Relaxed point defects in K2BiPaO6 (Fm-3m)

Each is one defect in a periodic cell, named by the atoms that it adds and removes. Nearby atoms may have rearranged, and its site needn't be the most stable one. Unless it was free, the lattice is the bulk crystal's, which may come from another functional.

One O vacancy (Bi6K12O35Pa6), relaxed in PBEsol:
59
Lattice="8.5125 4.2563 -4.2563 4.2563 -8.5125 -4.2563 -12.7688 12.7688 0" pbc="T T T"
O 8.516 -4.275 -6.381
K 6.347 -2.127 -6.395
O 8.475 -0.025 -6.419
K 2.091 2.138 -6.386
K 6.384 2.144 -6.37
O -0.037 4.244 -6.351
O 4.26 4.287 -6.399
K -2.08 6.429 -6.429
K -2.128 10.626 -6.4
O 4.234 0.008 -6.348
K 2.064 6.28 -6.28
O -0.096 8.52 -6.281
O 2.026 -4.196 -4.353
O 4.172 -6.275 -4.255
Pa 4.195 -4.221 -4.269
O -0.098 -2.15 -4.304
Pa -0.061 0.013 -4.291
O 2.097 0.029 -4.3
O -2.23 0.097 -4.317
O -4.455 2.176 -4.253
O -0.035 2.171 -4.276
Bi -8.446 4.255 -4.255
Pa -4.252 4.257 -4.257
O -2.173 4.259 -4.259
Bi -0.007 4.262 -4.262
O 2.128 4.261 -4.261
Pa 4.29 4.264 -4.264
O 6.454 4.262 -4.262
O -4.459 6.342 -4.263
O 4.26 6.399 -4.287
Bi -4.314 8.501 -4.271
Bi 4.189 8.513 -4.267
O -6.415 8.556 -4.285
O -4.279 10.604 -4.264
Pa -4.311 12.736 -4.257
Bi -0.067 12.78 -4.257
O -4.352 14.793 -4.264
O 4.168 -2.091 -4.235
O 6.292 -0.058 -4.167
Bi 4.199 0.015 -4.245
O 4.26 2.124 -4.237
O -0.037 6.351 -4.244
O -2.22 8.424 -4.198
Pa -0.055 8.513 -4.223
O 2.099 8.476 -4.238
O -0.037 10.675 -4.231
O -2.157 12.751 -4.219
K 2.026 -2.222 -2.232
O -0.084 -0.001 -2.238
K 2.062 2.239 -2.239
O -4.455 4.253 -2.176
O -0.035 4.276 -2.171
O -4.344 8.491 -2.166
K -6.412 10.621 -2.159
K -2.093 2.09 -2.09
K -2.155 6.416 -2.109
O -8.611 8.56 -2.106
O -8.715 12.775 -2.086
K -6.486 6.488 -2.034
